Relaxed surfaces of Hg5Se4S (R3m)

Miller indices refer to the conventional cell with roughly a = 4.4 Å, c = 53.8 Å. A slab's termination, or an adsorbate's site, needn't be the most stable one. Unless it was free, the lattice is the bulk crystal's, which may come from another functional.

A (0 1 -1 20) slab with H added as an adsorbate (1 H, 40 Hg, 8 S and 32 Se atoms), relaxed in RPBE with the first 40 atoms held:
81
Lattice="8.9051 0 0 0 31.4945 0 0 0 21.0009" pbc="T T F"
Se 2.226 14.276 5.723
Se 6.679 14.276 5.723
Se 2.226 20.608 5.768
Se 6.679 20.608 5.768
Se 2.226 26.937 5.813
Se 6.679 26.937 5.813
Se 2.226 1.771 5.854
Se 6.679 1.771 5.854
S 2.226 7.771 5.922
S 6.679 7.771 5.922
Hg 0 13 6.354
Hg 4.453 13 6.354
Hg 0 19.331 6.402
Hg 4.453 19.331 6.402
Hg 0 25.662 6.445
Hg 4.453 25.662 6.445
Hg 0 0.497 6.489
Hg 4.453 0.497 6.489
Hg 0 6.679 6.461
Hg 4.453 6.679 6.461
Hg 2.226 9.338 8.048
Hg 6.679 9.338 8.048
S 0 4.669 8.126
S 4.453 4.669 8.126
Se 0 10.935 8.079
Se 4.453 10.935 8.079
Hg 2.226 15.666 8.089
Hg 6.679 15.666 8.089
Se 0 17.264 8.122
Se 4.453 17.264 8.122
Hg 2.226 21.996 8.134
Hg 6.679 21.996 8.134
Hg 2.226 3.165 8.225
Hg 6.679 3.165 8.225
Se 0 23.594 8.166
Se 4.453 23.594 8.166
Hg 2.226 28.328 8.18
Hg 6.679 28.328 8.18
Se 0 29.921 8.206
Se 4.453 29.921 8.206
Hg 0.003 0.176 10.336
Se 2.227 7.716 10.3
Se 6.678 7.708 10.299
Se 2.224 14.021 10.312
Se 6.677 14.024 10.313
S 2.254 1.527 10.377
S 6.671 1.583 10.376
Hg 0.004 6.077 10.419
Hg 4.448 6.073 10.419
Se 6.672 20.343 10.353
Se 2.219 20.356 10.36
Se 2.141 26.629 10.401
Hg 4.493 0.067 10.462
Hg 4.452 12.373 10.511
Hg 8.903 12.372 10.511
Hg 0.005 18.667 10.539
Hg 4.446 18.667 10.537
Se 6.623 26.717 10.46
Hg 8.637 24.81 10.618
Hg 4.334 24.855 10.574
Hg 3.283 28.347 11.791
Hg 6.873 28.762 12.033
Hg 2.227 3.435 12.099
Hg 6.679 3.493 12.126
Hg 2.225 9.679 12.096
Hg 6.678 9.672 12.091
Hg 2.218 15.978 12.111
Hg 6.67 15.982 12.112
Hg 6.578 22.23 12.197
Hg 2.149 22.266 12.191
H 0.756 29.542 12.644
S 4.628 30.066 12.7
Se 0.017 4.713 12.778
Se 4.439 4.716 12.78
Se 4.454 10.955 12.801
Se 8.902 10.954 12.801
Se 4.443 17.266 12.83
Se 8.898 17.265 12.831
S 8.617 30.389 12.818
Se 8.831 23.545 12.942
Se 4.392 23.58 12.919

A (0 1 -1 20) slab with H added as an adsorbate (1 H, 40 Hg, 8 S and 32 Se atoms), relaxed in RPBE with the first 40 atoms held:
81
Lattice="8.9051 0 0 0 31.4945 0 0 0 21.0009" pbc="T T F"
Se 2.226 14.276 5.723
Se 6.679 14.276 5.723
Se 2.226 20.608 5.768
Se 6.679 20.608 5.768
Se 2.226 26.937 5.813
Se 6.679 26.937 5.813
Se 2.226 1.771 5.854
Se 6.679 1.771 5.854
S 2.226 7.771 5.922
S 6.679 7.771 5.922
Hg 0 13 6.354
Hg 4.453 13 6.354
Hg 0 19.331 6.402
Hg 4.453 19.331 6.402
Hg 0 25.662 6.445
Hg 4.453 25.662 6.445
Hg 0 0.497 6.489
Hg 4.453 0.497 6.489
Hg 0 6.679 6.461
Hg 4.453 6.679 6.461
Hg 2.226 9.338 8.048
Hg 6.679 9.338 8.048
S 0 4.669 8.126
S 4.453 4.669 8.126
Se 0 10.935 8.079
Se 4.453 10.935 8.079
Hg 2.226 15.666 8.089
Hg 6.679 15.666 8.089
Se 0 17.264 8.122
Se 4.453 17.264 8.122
Hg 2.226 21.996 8.134
Hg 6.679 21.996 8.134
Hg 2.226 3.165 8.225
Hg 6.679 3.165 8.225
Se 0 23.594 8.166
Se 4.453 23.594 8.166
Hg 2.226 28.328 8.18
Hg 6.679 28.328 8.18
Se 0 29.921 8.206
Se 4.453 29.921 8.206
Se 2.225 7.716 10.301
Se 6.68 7.716 10.301
Se 2.226 14.022 10.313
Se 6.679 14.022 10.313
Hg 0 0.103 10.38
Hg 4.453 0.132 10.402
S 2.215 1.55 10.403
S 6.69 1.55 10.403
Hg 0 6.082 10.414
Hg 4.453 6.088 10.411
Se 2.225 20.352 10.357
Se 6.68 20.352 10.357
Se 2.198 26.684 10.421
Se 6.707 26.684 10.421
Hg 0 12.376 10.512
Hg 4.453 12.378 10.511
Hg 0 18.677 10.539
Hg 4.453 18.682 10.534
Hg 0 24.868 10.62
Hg 4.453 24.985 10.562
Hg 2.673 28.642 12.019
Hg 6.232 28.642 12.019
Hg 2.23 3.484 12.115
Hg 6.675 3.484 12.115
Hg 2.227 9.68 12.097
Hg 6.678 9.68 12.097
Hg 2.227 15.986 12.108
Hg 6.678 15.986 12.108
Hg 2.249 22.279 12.172
Hg 6.656 22.279 12.172
S 0 29.697 12.351
Se 0 4.727 12.781
Se 4.453 4.734 12.78
Se 0 10.956 12.803
Se 4.453 10.956 12.802
Se 0 17.265 12.828
Se 4.453 17.269 12.825
S 4.453 30.168 12.785
Se 0 23.551 12.925
Se 4.453 23.611 12.883
H 0 30.529 13.421

A (11-20) slab with O added as an adsorbate (20 Hg, 1 O, 4 S and 16 Se atoms), relaxed in RPBE with the first 20 atoms held:
41
Lattice="7.712 0 0 2.5707 18.1953 0 0 0 20.8188" pbc="T T F"
Se 2.416 4.29 5.673
Se 7.573 7.963 5.69
Se 5.01 11.648 5.691
Se 2.445 15.338 5.693
S 5.098 0.74 5.882
Hg 4.708 3.204 6.31
Hg 2.177 6.848 6.32
Hg 7.323 10.519 6.321
Hg 4.757 14.202 6.322
Hg 9.91 17.858 6.41
S 1.285 0.782 8.046
Hg 1.285 3.415 8.046
Se 6.427 4.364 8.046
Hg 6.427 7.104 8.046
Se 3.856 8.055 8.046
Hg 3.856 10.799 8.046
Se 8.997 11.747 8.046
Hg 8.997 14.494 8.046
Se 6.427 15.436 8.046
Hg 6.427 18.189 8.046
S 5.257 0.973 10.079
Se 7.743 8.104 10.248
Se 2.456 4.386 10.342
Se 5.176 11.788 10.27
Se 2.59 15.485 10.278
Hg 0.541 0.364 10.416
Hg 2.646 7.159 10.45
Hg 7.785 10.874 10.421
Hg 5.15 14.591 10.449
Hg 5.121 3.685 10.492
Hg 7.236 17.485 11.652
Hg 6.122 6.997 12.013
Hg 3.594 10.559 12.004
Hg 8.904 14.056 11.982
Hg 0.765 3.216 12.17
Se 3.768 8.029 12.741
Se 6.544 15.333 12.709
Se 6.175 4.478 12.808
Se 8.945 11.581 12.768
S 0.609 0.687 12.914
O 6.94 0.394 13.491

A (11-20) slab with O added as an adsorbate (20 Hg, 1 O, 4 S and 16 Se atoms), relaxed in RPBE with the first 20 atoms held:
41
Lattice="7.712 0 0 2.5707 18.1953 0 0 0 20.8188" pbc="T T F"
Se 2.416 4.29 5.673
Se 7.573 7.963 5.69
Se 5.01 11.648 5.691
Se 2.445 15.338 5.693
S 5.098 0.74 5.882
Hg 4.708 3.204 6.31
Hg 2.177 6.848 6.32
Hg 7.323 10.519 6.321
Hg 4.757 14.202 6.322
Hg 9.91 17.858 6.41
S 1.285 0.782 8.046
Hg 1.285 3.415 8.046
Se 6.427 4.364 8.046
Hg 6.427 7.104 8.046
Se 3.856 8.055 8.046
Hg 3.856 10.799 8.046
Se 8.997 11.747 8.046
Hg 8.997 14.494 8.046
Se 6.427 15.436 8.046
Hg 6.427 18.189 8.046
Se 2.653 4.415 10.248
Hg 0.035 0.159 10.293
S 5.184 0.844 10.269
Se 7.74 8.1 10.276
Se 5.157 11.711 10.274
Se 2.584 15.491 10.255
Hg 2.645 7.209 10.445
Hg 7.805 10.887 10.437
Hg 5.198 14.483 10.358
Hg 5.311 3.48 10.471
O 4.652 0.29 11.614
Hg 1.021 3.374 12.013
Hg 8.704 14.349 12.001
Hg 6.137 6.923 12.058
Hg 3.509 10.596 12.072
S 0.886 0.813 12.663
Se 3.802 8.031 12.743
Se 8.916 11.762 12.738
Hg 5.219 17.346 12.667
Se 6.398 4.374 12.793
Se 6.189 14.998 12.85

A (11-20) slab with CO added as an adsorbate (1 C, 20 Hg, 1 O, 4 S and 16 Se atoms), relaxed in RPBE with the first 20 atoms held:
42
Lattice="7.712 0 0 2.5707 18.1953 0 0 0 20.8188" pbc="T T F"
Se 2.416 4.29 5.673
Se 7.573 7.963 5.69
Se 5.01 11.648 5.691
Se 2.445 15.338 5.693
S 5.098 0.74 5.882
Hg 4.708 3.204 6.31
Hg 2.177 6.848 6.32
Hg 7.323 10.519 6.321
Hg 4.757 14.202 6.322
Hg 9.91 17.858 6.41
S 1.285 0.782 8.046
Hg 1.285 3.415 8.046
Se 6.427 4.364 8.046
Hg 6.427 7.104 8.046
Se 3.856 8.055 8.046
Hg 3.856 10.799 8.046
Se 8.997 11.747 8.046
Hg 8.997 14.494 8.046
Se 6.427 15.436 8.046
Hg 6.427 18.189 8.046
S 5.253 0.964 10.064
Se 7.82 8.07 10.221
Hg 4.901 3.737 10.312
Se 5.168 11.735 10.289
Se 2.615 15.477 10.262
Hg 0.724 0.458 10.406
Se 2.299 4.284 10.397
Hg 2.721 6.921 10.372
Hg 7.781 10.839 10.406
Hg 5.146 14.532 10.441
Hg 7.186 17.432 11.565
Hg 6.153 7.092 11.938
Hg 8.969 14.009 11.937
Hg 3.57 10.465 11.998
Se 3.756 7.934 12.699
Se 6.577 15.282 12.671
S 0.906 0.655 12.783
Hg 7.475 2.739 12.817
Se 5.75 4.538 12.84
Se 8.947 11.55 12.758
C 4.121 1.258 15.598
O 3.31 1.539 16.348

A (11-20) slab with CO added as an adsorbate (1 C, 20 Hg, 1 O, 4 S and 16 Se atoms), relaxed in RPBE with the first 20 atoms held:
42
Lattice="7.712 0 0 2.5707 18.1953 0 0 0 20.8188" pbc="T T F"
Se 2.416 4.29 5.673
Se 7.573 7.963 5.69
Se 5.01 11.648 5.691
Se 2.445 15.338 5.693
S 5.098 0.74 5.882
Hg 4.708 3.204 6.31
Hg 2.177 6.848 6.32
Hg 7.323 10.519 6.321
Hg 4.757 14.202 6.322
Hg 9.91 17.858 6.41
S 1.285 0.782 8.046
Hg 1.285 3.415 8.046
Se 6.427 4.364 8.046
Hg 6.427 7.104 8.046
Se 3.856 8.055 8.046
Hg 3.856 10.799 8.046
Se 8.997 11.747 8.046
Hg 8.997 14.494 8.046
Se 6.427 15.436 8.046
Hg 6.427 18.189 8.046
Hg 10.079 17.946 9.92
S 5.146 0.932 10.326
Se 2.704 4.441 10.252
Se 7.754 8.051 10.299
Se 5.176 11.683 10.327
Hg 2.751 7.294 10.41
Hg 7.844 10.848 10.397
Hg 5.236 14.446 10.359
Se 2.58 15.305 10.431
Hg 5.432 3.73 10.555
Hg 6.944 17.411 11.8
Hg 0.861 4.375 11.94
Hg 6.042 7.282 12.113
Hg 3.528 10.644 12.1
Hg 8.708 14.056 12.192
Se 3.678 8.037 12.855
Se 8.855 11.518 12.856
Se 6.332 15.262 12.87
Se 6.332 4.564 13.01
O 7.406 0.103 14.618
C 0.677 0.609 15.007
S 1.998 1.288 15.523

A (11-20) slab (20 Hg, 4 S and 16 Se atoms), relaxed in RPBE with the first 20 atoms held:
40
Lattice="7.712 0 0 2.5707 18.1953 0 0 0 20.8188" pbc="T T F"
Se 2.416 4.29 5.673
Se 7.573 7.963 5.69
Se 5.01 11.648 5.691
Se 2.445 15.338 5.693
S 5.098 0.74 5.882
Hg 4.708 3.204 6.31
Hg 2.177 6.848 6.32
Hg 7.323 10.519 6.321
Hg 4.757 14.202 6.322
Hg 9.91 17.858 6.41
S 1.285 0.782 8.046
Hg 1.285 3.415 8.046
Se 6.427 4.364 8.046
Hg 6.427 7.104 8.046
Se 3.856 8.055 8.046
Hg 3.856 10.799 8.046
Se 8.997 11.747 8.046
Hg 8.997 14.494 8.046
Se 6.427 15.436 8.046
Hg 6.427 18.189 8.046
S 5.253 0.964 10.064
Se 7.82 8.07 10.221
Hg 4.901 3.737 10.312
Se 5.168 11.735 10.289
Se 2.615 15.477 10.262
Hg 0.724 0.458 10.406
Se 2.299 4.284 10.397
Hg 2.721 6.921 10.372
Hg 7.781 10.839 10.406
Hg 5.146 14.532 10.441
Hg 7.186 17.432 11.565
Hg 6.153 7.092 11.938
Hg 8.969 14.009 11.937
Hg 3.57 10.465 11.998
Se 3.756 7.934 12.699
Se 6.577 15.282 12.671
S 0.906 0.655 12.783
Hg 7.475 2.739 12.817
Se 5.75 4.538 12.84
Se 8.947 11.55 12.758

A (0 1 -1 20) slab with O added as an adsorbate (40 Hg, 1 O, 8 S and 32 Se atoms), relaxed in RPBE with the first 40 atoms held:
81
Lattice="8.9051 0 0 0 31.4945 0 0 0 21.0009" pbc="T T F"
Se 0 23.764 5.728
Se 4.453 23.764 5.728
Se 0 11.109 5.821
Se 4.453 11.109 5.821
Se 0 17.433 5.773
Se 4.453 17.433 5.773
Se 0 4.778 5.865
Se 4.453 4.778 5.865
S 0 30.042 5.878
S 4.453 30.042 5.878
Hg 2.226 16.172 6.41
Hg 6.679 16.172 6.41
Hg 2.226 22.502 6.367
Hg 6.679 22.502 6.367
Hg 2.226 28.92 6.396
Hg 6.679 28.92 6.396
Hg 2.226 3.503 6.498
Hg 6.679 3.503 6.498
Hg 2.226 9.838 6.457
Hg 6.679 9.838 6.457
Hg 0 0.017 8.048
Hg 4.453 0.017 8.048
S 2.226 1.522 8.147
S 6.679 1.522 8.147
Hg 0 18.849 8.139
Hg 4.453 18.849 8.139
Se 2.226 20.446 8.108
Se 6.679 20.446 8.108
Hg 0 25.18 8.093
Hg 4.453 25.18 8.093
Se 2.226 26.774 8.068
Se 6.679 26.774 8.068
Hg 0 6.19 8.225
Hg 4.453 6.19 8.225
Se 2.226 7.787 8.194
Se 6.679 7.787 8.194
Hg 0 12.518 8.185
Hg 4.453 12.518 8.185
Se 2.226 14.116 8.152
Se 6.679 14.116 8.152
S 0.168 4.595 10.349
Hg 2.285 9.945 10.258
Se 0 23.562 10.321
Se 4.453 23.562 10.321
Se 0.015 29.866 10.287
Se 4.464 29.861 10.276
Hg 2.315 2.876 10.412
S 4.296 4.691 10.43
Se 4.695 10.882 10.392
Se 8.77 10.879 10.401
Se 0.014 17.235 10.366
Se 4.476 17.237 10.367
Hg 7.112 2.876 10.526
Hg 2.253 15.593 10.545
Hg 2.224 21.901 10.499
Hg 6.676 21.901 10.5
Hg 2.237 28.208 10.471
Hg 6.692 28.211 10.471
Hg 6.702 15.561 10.552
Hg 6.711 8.385 10.7
O 0.334 5.43 11.637
Hg 3.301 6.293 11.895
Hg 0.084 0.29 12.13
Hg 4.51 0.306 12.083
Hg 0.051 12.907 12.122
Hg 4.464 12.889 12.125
Hg 4.45 19.238 12.124
Hg 8.904 19.236 12.121
Hg 0.016 25.551 12.089
Hg 4.468 25.551 12.089
Se 2.292 1.603 12.792
Se 6.722 1.56 12.827
Se 2.262 14.184 12.849
Se 6.71 14.174 12.842
Se 2.227 20.525 12.817
Se 6.681 20.523 12.816
Se 2.239 26.834 12.789
Se 6.692 26.836 12.787
Hg 0.206 7.959 13.137
S 6.759 8.18 13.085
S 2.572 8.141 13.182

A (0 1 -1 20) slab (40 Hg, 8 S and 32 Se atoms), relaxed in RPBE with the first 40 atoms held:
80
Lattice="8.9051 0 0 0 31.4945 0 0 0 21.0009" pbc="T T F"
Se 0 23.764 5.728
Se 4.453 23.764 5.728
Se 0 11.109 5.821
Se 4.453 11.109 5.821
Se 0 17.433 5.773
Se 4.453 17.433 5.773
Se 0 4.778 5.865
Se 4.453 4.778 5.865
S 0 30.042 5.878
S 4.453 30.042 5.878
Hg 2.226 16.172 6.41
Hg 6.679 16.172 6.41
Hg 2.226 22.502 6.367
Hg 6.679 22.502 6.367
Hg 2.226 28.92 6.396
Hg 6.679 28.92 6.396
Hg 2.226 3.503 6.498
Hg 6.679 3.503 6.498
Hg 2.226 9.838 6.457
Hg 6.679 9.838 6.457
Hg 0 0.017 8.048
Hg 4.453 0.017 8.048
S 2.226 1.522 8.147
S 6.679 1.522 8.147
Hg 0 18.849 8.139
Hg 4.453 18.849 8.139
Se 2.226 20.446 8.108
Se 6.679 20.446 8.108
Hg 0 25.18 8.093
Hg 4.453 25.18 8.093
Se 2.226 26.774 8.068
Se 6.679 26.774 8.068
Hg 0 6.19 8.225
Hg 4.453 6.19 8.225
Se 2.226 7.787 8.194
Se 6.679 7.787 8.194
Hg 0 12.518 8.185
Hg 4.453 12.518 8.185
Se 2.226 14.116 8.152
Se 6.679 14.116 8.152
Hg 2.277 10.01 10.094
Hg 2.027 3.06 10.338
S 4.317 4.599 10.334
Se 4.449 23.558 10.321
Se 8.901 23.563 10.324
Se 0.005 29.859 10.281
Se 4.458 29.892 10.291
Hg 7.117 2.935 10.424
S 0.008 4.706 10.367
Se 4.699 10.84 10.397
Se 8.764 10.869 10.406
Se 0.003 17.226 10.366
Se 4.47 17.231 10.368
Hg 2.218 21.907 10.502
Hg 6.675 21.906 10.502
Hg 2.25 28.229 10.468
Hg 6.671 28.227 10.472
Hg 2.242 15.598 10.551
Hg 6.689 15.556 10.563
Hg 6.859 8.288 10.706
Hg 4.432 0.438 12.015
Hg 0.042 0.324 12.068
Hg 3.457 5.966 12.082
Hg 0.043 12.902 12.134
Hg 4.442 12.855 12.106
Hg 4.444 19.236 12.124
Hg 8.898 19.23 12.121
Hg 0.012 25.563 12.086
Hg 4.463 25.552 12.086
Se 6.695 1.641 12.714
Se 2.215 1.698 12.706
Se 6.689 14.144 12.839
Se 2.262 14.168 12.847
Se 2.22 20.517 12.815
Se 6.676 20.516 12.815
Se 2.237 26.839 12.781
Se 6.684 26.836 12.783
S 6.927 7.996 13.075
Hg 0.331 7.536 13.32
S 2.64 7.349 13.807

A (0 1 -1 20) slab with CO added as an adsorbate (1 C, 40 Hg, 1 O, 8 S and 32 Se atoms), relaxed in RPBE with the first 40 atoms held:
82
Lattice="8.9051 0 0 0 31.4945 0 0 0 21.0009" pbc="T T F"
Se 0 23.764 5.728
Se 4.453 23.764 5.728
Se 0 11.109 5.821
Se 4.453 11.109 5.821
Se 0 17.433 5.773
Se 4.453 17.433 5.773
Se 0 4.778 5.865
Se 4.453 4.778 5.865
S 0 30.042 5.878
S 4.453 30.042 5.878
Hg 2.226 16.172 6.41
Hg 6.679 16.172 6.41
Hg 2.226 22.502 6.367
Hg 6.679 22.502 6.367
Hg 2.226 28.92 6.396
Hg 6.679 28.92 6.396
Hg 2.226 3.503 6.498
Hg 6.679 3.503 6.498
Hg 2.226 9.838 6.457
Hg 6.679 9.838 6.457
Hg 0 0.017 8.048
Hg 4.453 0.017 8.048
S 2.226 1.522 8.147
S 6.679 1.522 8.147
Hg 0 18.849 8.139
Hg 4.453 18.849 8.139
Se 2.226 20.446 8.108
Se 6.679 20.446 8.108
Hg 0 25.18 8.093
Hg 4.453 25.18 8.093
Se 2.226 26.774 8.068
Se 6.679 26.774 8.068
Hg 0 6.19 8.225
Hg 4.453 6.19 8.225
Se 2.226 7.787 8.194
Se 6.679 7.787 8.194
Hg 0 12.518 8.185
Hg 4.453 12.518 8.185
Se 2.226 14.116 8.152
Se 6.679 14.116 8.152
Hg 6.733 10.008 10.097
Hg 6.477 3.065 10.34
S 8.766 4.606 10.339
Se 0.002 23.557 10.32
Se 4.454 23.563 10.324
Se 0.001 29.893 10.292
Se 4.454 29.853 10.276
Hg 2.665 2.936 10.421
S 4.459 4.71 10.369
Se 0.25 10.842 10.396
Se 4.316 10.874 10.407
Se 0.018 17.233 10.368
Se 4.456 17.226 10.366
Hg 6.695 15.6 10.549
Hg 2.231 21.906 10.502
Hg 6.678 21.907 10.501
Hg 2.209 28.225 10.473
Hg 6.7 28.227 10.468
Hg 2.235 15.555 10.562
Hg 2.408 8.305 10.702
Hg 8.881 0.441 12.018
Hg 4.498 0.317 12.061
Hg 7.916 6.004 12.067
Hg 4.497 12.907 12.137
Hg 8.897 12.855 12.106
Hg 0.002 19.237 12.125
Hg 4.456 19.229 12.121
Hg 0.001 25.55 12.086
Hg 4.455 25.562 12.087
Se 2.246 1.635 12.708
Se 6.664 1.697 12.705
Se 2.237 14.147 12.84
Se 6.718 14.171 12.847
Se 2.232 20.516 12.815
Se 6.681 20.517 12.815
Se 2.224 26.835 12.783
Se 6.683 26.838 12.781
S 2.488 8.033 13.074
Hg 4.803 7.604 13.301
S 7.119 7.443 13.756
C 1.385 4.651 15.656
O 2.296 4.896 16.297

A (0 1 -1 20) slab with CO added as an adsorbate (1 C, 40 Hg, 1 O, 8 S and 32 Se atoms), relaxed in RPBE with the first 40 atoms held:
82
Lattice="8.9051 0 0 0 31.4945 0 0 0 21.0009" pbc="T T F"
Se 2.226 14.276 5.723
Se 6.679 14.276 5.723
Se 2.226 20.608 5.768
Se 6.679 20.608 5.768
Se 2.226 26.937 5.813
Se 6.679 26.937 5.813
Se 2.226 1.771 5.854
Se 6.679 1.771 5.854
S 2.226 7.771 5.922
S 6.679 7.771 5.922
Hg 0 13 6.354
Hg 4.453 13 6.354
Hg 0 19.331 6.402
Hg 4.453 19.331 6.402
Hg 0 25.662 6.445
Hg 4.453 25.662 6.445
Hg 0 0.497 6.489
Hg 4.453 0.497 6.489
Hg 0 6.679 6.461
Hg 4.453 6.679 6.461
Hg 2.226 9.338 8.048
Hg 6.679 9.338 8.048
S 0 4.669 8.126
S 4.453 4.669 8.126
Se 0 10.935 8.079
Se 4.453 10.935 8.079
Hg 2.226 15.666 8.089
Hg 6.679 15.666 8.089
Se 0 17.264 8.122
Se 4.453 17.264 8.122
Hg 2.226 21.996 8.134
Hg 6.679 21.996 8.134
Hg 2.226 3.165 8.225
Hg 6.679 3.165 8.225
Se 0 23.594 8.166
Se 4.453 23.594 8.166
Hg 2.226 28.328 8.18
Hg 6.679 28.328 8.18
Se 0 29.921 8.206
Se 4.453 29.921 8.206
Hg 4.474 6.755 9.952
Hg 4.223 0.306 10.155
Se 2.073 7.67 10.289
Se 6.876 7.662 10.282
Se 2.223 14.01 10.308
Se 6.69 14.017 10.312
Se 6.678 20.333 10.349
S 6.493 1.686 10.414
S 2.165 1.773 10.431
Se 2.224 20.373 10.368
Se 2.272 26.655 10.388
Hg 0.054 5.256 10.528
Hg 0.001 12.362 10.54
Hg 4.461 12.404 10.525
Hg 0.016 18.716 10.544
Hg 4.43 18.72 10.539
Hg 4.669 25.122 10.485
Se 6.659 26.93 10.532
Hg 8.506 25.043 10.569
Hg 0.526 31.342 10.633
Hg 3.245 28.462 11.796
Hg 6.653 9.638 12.035
Hg 2.261 9.663 12.044
Hg 2.226 15.986 12.096
Hg 6.675 16.001 12.099
Hg 6.645 22.304 12.131
Hg 2.245 22.425 12.101
Hg 5.65 3.102 12.15
Hg 6.628 30.031 12.653
S 0.061 30.073 12.707
Se 0.002 10.902 12.778
Se 4.466 10.935 12.789
Se 0.003 17.257 12.814
Se 4.448 17.259 12.812
Se 8.883 23.61 12.806
Se 4.47 23.658 12.799
S 4.26 30.397 12.766
Se 8.841 4.999 13.031
Hg 2.374 4.599 13.387
Se 4.802 4.538 13.981
C 7.629 1.232 15.863
O 8.48 1.684 16.472

A (0 1 -1 20) slab with CO added as an adsorbate (1 C, 40 Hg, 1 O, 8 S and 32 Se atoms), relaxed in RPBE with the first 40 atoms held:
82
Lattice="8.9051 0 0 0 31.4945 0 0 0 21.0009" pbc="T T F"
Se 0 23.764 5.728
Se 4.453 23.764 5.728
Se 0 11.109 5.821
Se 4.453 11.109 5.821
Se 0 17.433 5.773
Se 4.453 17.433 5.773
Se 0 4.778 5.865
Se 4.453 4.778 5.865
S 0 30.042 5.878
S 4.453 30.042 5.878
Hg 2.226 16.172 6.41
Hg 6.679 16.172 6.41
Hg 2.226 22.502 6.367
Hg 6.679 22.502 6.367
Hg 2.226 28.92 6.396
Hg 6.679 28.92 6.396
Hg 2.226 3.503 6.498
Hg 6.679 3.503 6.498
Hg 2.226 9.838 6.457
Hg 6.679 9.838 6.457
Hg 0 0.017 8.048
Hg 4.453 0.017 8.048
S 2.226 1.522 8.147
S 6.679 1.522 8.147
Hg 0 18.849 8.139
Hg 4.453 18.849 8.139
Se 2.226 20.446 8.108
Se 6.679 20.446 8.108
Hg 0 25.18 8.093
Hg 4.453 25.18 8.093
Se 2.226 26.774 8.068
Se 6.679 26.774 8.068
Hg 0 6.19 8.225
Hg 4.453 6.19 8.225
Se 2.226 7.787 8.194
Se 6.679 7.787 8.194
Hg 0 12.518 8.185
Hg 4.453 12.518 8.185
Se 2.226 14.116 8.152
Se 6.679 14.116 8.152
Hg 2.226 9.673 10.084
Hg 6.679 9.665 10.106
S 0.102 4.473 10.3
S 4.351 4.473 10.3
Se 0 23.569 10.33
Se 4.452 23.569 10.33
Se 4.456 29.883 10.301
Se 8.901 29.883 10.301
Hg 6.679 2.665 10.408
Se 4.454 17.265 10.385
Se 8.903 17.265 10.385
Hg 2.226 2.645 10.488
Hg 6.679 15.648 10.517
Hg 2.226 15.654 10.511
Hg 2.226 21.913 10.495
Hg 6.679 21.914 10.494
Hg 2.226 28.173 10.465
Hg 6.679 28.168 10.466
Se 0.002 11.041 10.642
Se 4.45 11.041 10.642
Hg 0.001 25.541 12.113
Hg 4.452 25.541 12.113
Hg 4.455 0.252 12.157
Hg 8.903 0.252 12.157
Hg 5.133 5.678 12.193
Hg 8.224 5.678 12.193
Hg 0 19.267 12.164
Hg 4.453 19.267 12.164
Hg 0.004 13.136 12.376
Hg 4.448 13.136 12.376
Se 6.679 1.648 12.842
Se 2.226 20.545 12.834
Se 6.679 20.546 12.833
Se 2.226 26.845 12.804
Se 6.679 26.842 12.805
Se 2.226 1.585 12.903
Se 2.226 14.407 12.953
Se 6.679 14.394 12.958
S 6.679 6.731 13.686
O 2.226 9.626 14.659
C 2.226 8.518 15.042
S 2.226 7.03 15.551

A (0 1 -1 20) slab (40 Hg, 8 S and 32 Se atoms), relaxed in RPBE with the first 40 atoms held:
80
Lattice="8.9051 0 0 0 31.4945 0 0 0 21.0009" pbc="T T F"
Se 2.226 14.276 5.723
Se 6.679 14.276 5.723
Se 2.226 20.608 5.768
Se 6.679 20.608 5.768
Se 2.226 26.937 5.813
Se 6.679 26.937 5.813
Se 2.226 1.771 5.854
Se 6.679 1.771 5.854
S 2.226 7.771 5.922
S 6.679 7.771 5.922
Hg 0 13 6.354
Hg 4.453 13 6.354
Hg 0 19.331 6.402
Hg 4.453 19.331 6.402
Hg 0 25.662 6.445
Hg 4.453 25.662 6.445
Hg 0 0.497 6.489
Hg 4.453 0.497 6.489
Hg 0 6.679 6.461
Hg 4.453 6.679 6.461
Hg 2.226 9.338 8.048
Hg 6.679 9.338 8.048
S 0 4.669 8.126
S 4.453 4.669 8.126
Se 0 10.935 8.079
Se 4.453 10.935 8.079
Hg 2.226 15.666 8.089
Hg 6.679 15.666 8.089
Se 0 17.264 8.122
Se 4.453 17.264 8.122
Hg 2.226 21.996 8.134
Hg 6.679 21.996 8.134
Hg 2.226 3.165 8.225
Hg 6.679 3.165 8.225
Se 0 23.594 8.166
Se 4.453 23.594 8.166
Hg 2.226 28.328 8.18
Hg 6.679 28.328 8.18
Se 0 29.921 8.206
Se 4.453 29.921 8.206
Hg 4.474 6.755 9.952
Hg 4.223 0.306 10.155
Se 2.073 7.67 10.289
Se 6.876 7.662 10.282
Se 2.223 14.01 10.308
Se 6.69 14.017 10.312
Se 6.678 20.333 10.349
S 6.493 1.686 10.414
S 2.165 1.773 10.431
Se 2.224 20.373 10.368
Se 2.272 26.655 10.388
Hg 0.054 5.256 10.528
Hg 0.001 12.362 10.54
Hg 4.461 12.404 10.525
Hg 0.016 18.716 10.544
Hg 4.43 18.72 10.539
Hg 4.669 25.122 10.485
Se 6.659 26.93 10.532
Hg 8.506 25.043 10.569
Hg 0.526 31.342 10.633
Hg 3.245 28.462 11.796
Hg 6.653 9.638 12.035
Hg 2.261 9.663 12.044
Hg 2.226 15.986 12.096
Hg 6.675 16.001 12.099
Hg 6.645 22.304 12.131
Hg 2.245 22.425 12.101
Hg 5.65 3.102 12.15
Hg 6.628 30.031 12.653
S 0.061 30.073 12.707
Se 0.002 10.902 12.778
Se 4.466 10.935 12.789
Se 0.003 17.257 12.814
Se 4.448 17.259 12.812
Se 8.883 23.61 12.806
Se 4.47 23.658 12.799
S 4.26 30.397 12.766
Se 8.841 4.999 13.031
Hg 2.374 4.599 13.387
Se 4.802 4.538 13.981
